Relaxed surfaces of Cu7Ag (Fm-3m)

Miller indices refer to the conventional cell with roughly a = 7.4 Å. A slab's termination, or an adsorbate's site, needn't be the most stable one. Unless it was free, the lattice is the bulk crystal's, which may come from another functional.

A (111) slab with O added as an adsorbate (2 Ag, 14 Cu and 1 O atoms), relaxed in RPBE with the first 8 atoms held:
17
Lattice="5.3082 0 0 -2.6541 4.597 0 0 0 20.9012" pbc="T T F"
Ag 0 0 5.759
Cu 2.654 0.001 6.065
Cu 1.328 2.298 6.065
Cu 3.98 2.298 6.065
Cu 1.327 0.766 8.117
Cu 3.981 0.766 8.117
Cu 0 3.065 8.117
Cu 2.654 3.065 8.117
Cu 0 1.551 10.207
Cu -1.311 3.821 10.207
Cu 1.311 3.821 10.207
Ag 2.654 1.532 10.362
Cu 0 0 12.182
Cu 2.654 0.044 12.535
Cu 1.366 2.276 12.536
Cu 3.942 2.276 12.536
O 0 3.065 13.573

A (111) slab with O added as an adsorbate (2 Ag, 14 Cu and 1 O atoms), relaxed in RPBE with the first 8 atoms held:
17
Lattice="5.3082 0 0 -2.6541 4.597 0 0 0 20.9012" pbc="T T F"
Ag 0 0 5.759
Cu 2.654 0.001 6.065
Cu 1.328 2.298 6.065
Cu 3.98 2.298 6.065
Cu 1.327 0.766 8.117
Cu 3.981 0.766 8.117
Cu 0 3.065 8.117
Cu 2.654 3.065 8.117
Cu 0 1.558 10.24
Cu -1.304 3.818 10.24
Cu 1.304 3.818 10.24
Ag 2.654 1.532 10.301
Cu 0 0 12.211
Cu -1.246 2.345 12.518
Cu 1.246 2.345 12.518
Cu 0 4.504 12.518
O 2.654 1.532 13.5

A (111) slab (2 Ag and 14 Cu atoms), relaxed in r2SCAN with the first 8 atoms held:
16
Lattice="5.1723 0 0 -2.5862 4.4793 0 0 0 20.7348" pbc="T T F"
Cu 0 0 6.045
Cu -1.261 2.258 5.966
Cu 1.261 2.258 5.966
Cu 0 4.442 5.966
Cu 0 1.493 8.062
Ag 2.586 1.493 8.062
Cu -1.293 3.733 8.062
Cu 1.293 3.733 8.062
Cu 0 2.986 10.093
Cu 1.262 0.729 10.161
Cu 3.91 0.729 10.161
Cu 2.586 3.022 10.161
Cu -1.289 2.242 12.126
Cu 1.289 2.242 12.126
Cu 0 4.475 12.126
Ag 0 0 12.476

A (111) slab (2 Ag and 14 Cu atoms), relaxed in r2SCAN with the first 8 atoms held:
16
Lattice="5.1723 0 0 -2.5862 4.4793 0 0 0 20.7348" pbc="T T F"
Ag 0 0 5.775
Cu 2.586 0.001 6.065
Cu 1.294 2.239 6.065
Cu 3.878 2.239 6.065
Cu 1.293 0.747 8.062
Cu 3.879 0.747 8.062
Cu 0 2.986 8.062
Cu 2.586 2.986 8.062
Cu 0 1.499 10.129
Cu -1.288 3.73 10.129
Cu 1.288 3.73 10.129
Ag 2.586 1.493 10.183
Cu 0 0 12.146
Cu -1.255 2.262 12.252
Cu 1.255 2.262 12.252
Cu 0 4.435 12.252

A (111) slab with S added as an adsorbate (2 Ag, 14 Cu and 1 S atoms), relaxed in r2SCAN with the first 8 atoms held:
17
Lattice="5.1723 0 0 -2.5862 4.4793 0 0 0 20.7348" pbc="T T F"
Cu 0 0 6.045
Cu -1.261 2.258 5.966
Cu 1.261 2.258 5.966
Cu 0 4.442 5.966
Cu 0 1.493 8.062
Ag 2.586 1.493 8.062
Cu -1.293 3.733 8.062
Cu 1.293 3.733 8.062
Cu 0 2.986 10.117
Cu 1.253 0.723 10.155
Cu 3.92 0.723 10.155
Cu 2.586 3.033 10.155
Cu -1.248 2.266 12.133
Cu 1.248 2.266 12.133
Cu 0 4.427 12.133
Ag 0 0 12.565
S 2.586 1.493 13.726

A (111) slab with S added as an adsorbate (2 Ag, 14 Cu and 1 S atoms), relaxed in r2SCAN with the first 8 atoms held:
17
Lattice="5.1723 0 0 -2.5862 4.4793 0 0 0 20.7348" pbc="T T F"
Ag 0 0 5.775
Cu 2.586 0.001 6.065
Cu 1.294 2.239 6.065
Cu 3.878 2.239 6.065
Cu 1.293 0.747 8.062
Cu 3.879 0.747 8.062
Cu 0 2.986 8.062
Cu 2.586 2.986 8.062
Cu -0.005 1.496 10.115
Cu -1.294 3.727 10.115
Ag 2.58 1.489 10.191
Cu 1.275 3.723 10.174
Cu -1.216 2.284 12.214
Cu 2.541 4.453 12.161
Cu 1.292 2.317 12.31
Cu 0.067 4.44 12.31
S 1.224 0.706 13.797

A (111) slab with S added as an adsorbate (2 Ag, 14 Cu and 1 S atoms), relaxed in r2SCAN with the first 8 atoms held:
17
Lattice="5.1723 0 0 -2.5862 4.4793 0 0 0 20.7348" pbc="T T F"
Cu 0 0 6.045
Cu -1.261 2.258 5.966
Cu 1.261 2.258 5.966
Cu 0 4.442 5.966
Cu 0 1.493 8.062
Ag 2.586 1.493 8.062
Cu -1.293 3.733 8.062
Cu 1.293 3.733 8.062
Cu 0 2.986 10.058
Cu 1.262 0.728 10.176
Cu 3.911 0.728 10.176
Cu 2.586 3.022 10.176
Cu 2.586 0.027 12.142
Cu 1.316 2.226 12.142
Cu 3.856 2.226 12.142
Ag 0 0 12.588
S 0 2.986 13.768
